Relaxed crystal structures

Rb2KGdI6 (C2), relaxed in r2SCAN+rVV10:
{"group": "C2", "cell": {"a": 8.889, "b": 14.801, "c": 8.027, "beta": 112.2}, "sites": [["Rb", "2a", 0, 0, 0], ["Rb", "2a", 0, 0.3244, 0], ["K", "2b", 0, 0.8456, 0.5], ["Gd", "2a", 0, 0.6586, 0], ["I", "4c", 0.1958, 0.6603, 0.7576], ["I", "4c", 0.2261, 0.8046, 0.2405], ["I", "4c", 0.2293, 0.5151, 0.2469]]}

RbGdPdO3 (C2/m), relaxed in r2SCAN+rVV10:
{"group": "C2/m", "cell": {"a": 13.054, "b": 3.91, "c": 7.596, "beta": 103.99}, "sites": [["Rb", "4i", 0.1414, 0, 0.0597], ["Gd", "4i", 0.1498, 0, 0.5728], ["Pd", "4i", 0.4916, 0, 0.7127], ["O", "4i", 0.0067, 0, 0.3197], ["O", "4i", 0.3288, 0, 0.6267], ["O", "4i", 0.3493, 0, 0.2399]]}

RbGd2CuTe4 (Cmcm), relaxed in r2SCAN+rVV10:
{"group": "Cmcm", "cell": {"a": 4.41, "b": 15.215, "c": 15.399}, "sites": [["Rb", "4c", 0, 0.1101, 0.25], ["Gd", "8f", 0, 0.3651, 0.0635], ["Cu", "4c", 0, 0.8386, 0.25], ["Te", "4a", 0, 0, 0], ["Te", "4c", 0, 0.4317, 0.25], ["Te", "8f", 0, 0.2657, 0.6135]]}

RbGdHgS3 (Cmcm), relaxed in r2SCAN+rVV10:
{"group": "Cmcm", "cell": {"a": 4.133, "b": 14.617, "c": 10.703}, "sites": [["Rb", "4c", 0, 0.263, 0.25], ["Gd", "4a", 0, 0, 0], ["Hg", "4c", 0, 0.5542, 0.25], ["S", "4c", 0, 0.9404, 0.25], ["S", "8f", 0, 0.3738, 0.5422]]}
